Relaxed crystal structures

NaNi(SO4)F (C2/c), relaxed in r2SCAN:
{"group": "C2/c", "cell": {"a": 6.58, "b": 8.525, "c": 7.078, "beta": 114.81}, "sites": [["Na", "4e", 0, 0.3367, 0.25], ["Ni", "4a", 0, 0, 0], ["S", "4e", 0, 0.6827, 0.25], ["O", "8f", 0.1069, 0.2182, 0.6444], ["O", "8f", 0.1688, 0.4205, 0.9065], ["F", "4e", 0, 0.0864, 0.25]]}

Na2Mn(SO4)F2 (C2/c), relaxed in r2SCAN:
{"group": "C2/c", "cell": {"a": 6.623, "b": 11.371, "c": 6.534, "beta": 90.71}, "sites": [["Na", "8f", 0.2413, 0.0061, 0.0018], ["Mn", "4e", 0, 0.2187, 0.25], ["S", "4e", 0, 0.7375, 0.25], ["O", "8f", 0.042, 0.1876, 0.93], ["O", "8f", 0.1771, 0.3384, 0.7108], ["F", "4e", 0, 0.0337, 0.25], ["F", "4e", 0, 0.4001, 0.25]]}

NaFe(SO4)F (C2/c), relaxed in r2SCAN:
{"group": "C2/c", "cell": {"a": 6.63, "b": 8.698, "c": 7.164, "beta": 113.4}, "sites": [["Na", "4e", 0, 0.3381, 0.25], ["Fe", "4a", 0, 0, 0], ["S", "4e", 0, 0.6815, 0.25], ["O", "8f", 0.1103, 0.2206, 0.6484], ["O", "8f", 0.1626, 0.4191, 0.9037], ["F", "4e", 0, 0.0855, 0.25]]}

Na2Mn(SO4)F2 (C2/m), relaxed in r2SCAN:
{"group": "C2/m", "cell": {"a": 14.601, "b": 6.613, "c": 5.169, "beta": 93.3}, "sites": [["Na", "4h", 0, 0.2552, 0.5], ["Na", "4f", 0.25, 0.25, 0.5], ["Mn", "4i", 0.1191, 0, 1.0038], ["S", "4i", 0.3582, 0, 0.0324], ["O", "8j", 0.3651, 0.1817, -0.135], ["O", "4i", 0.2684, 0, 0.1566], ["O", "4i", 0.4309, 0, 0.2406], ["F", "4i", 0.0091, 0, 0.2367], ["F", "4i", 0.1667, 0, 0.6432]]}

Na2Ni(SO4)F2 (C2/m), relaxed in r2SCAN:
{"group": "C2/m", "cell": {"a": 13.649, "b": 6.475, "c": 5.613, "beta": 93.28}, "sites": [["Na", "4h", 0, 0.2368, 0.5], ["Na", "4f", 0.25, 0.25, 0.5], ["Ni", "4i", 0.1142, 0, 0.9654], ["S", "4i", 0.3525, 0, 0.1174], ["O", "8j", 0.3798, 0.1836, 0.9814], ["O", "4i", 0.2455, 0, 0.1631], ["O", "4i", 0.4014, 0, 0.361], ["F", "4i", 0.0196, 0, 0.2261], ["F", "4i", 0.1676, 0, 0.6507]]}

Na2Mn(SO4)F2 (P21/m), relaxed in r2SCAN:
{"group": "P2_1/m", "cell": {"a": 5.723, "b": 6.337, "c": 8.03, "beta": 111.89}, "sites": [["Na", "2b", 0.5, 0, 0], ["Na", "2c", 0, 0, 0.5], ["Mn", "2a", 0, 0, 0], ["S", "2e", 0.4066, 0.25, 0.3393], ["O", "4f", 0.3361, 0.0583, 0.2209], ["O", "2e", 0.6798, 0.25, 0.4357], ["O", "2e", 0.2641, 0.25, 0.4575], ["F", "2e", 0.1512, 0.25, 0.8803], ["F", "2e", 0.8005, 0.25, 0.0662]]}

Na2Mn(SO4)F2 (C2/m), relaxed in r2SCAN:
{"group": "C2/m", "cell": {"a": 10.829, "b": 6.59, "c": 9.38, "beta": 130.54}, "sites": [["Na", "4e", 0.25, 0.25, 0], ["Na", "4h", 0, 0.2319, 0.5], ["Mn", "4i", 0.1186, 0, 0.2419], ["S", "4i", 0.3852, 0, 0.7125], ["O", "8j", 0.3044, 0.1825, 0.7113], ["O", "4i", 0.3683, 0, 0.5405], ["O", "4i", 0.5588, 0, 0.8766], ["F", "4i", 0.1366, 0, 0.0375], ["F", "4i", 0.9786, 0, 0.3129]]}
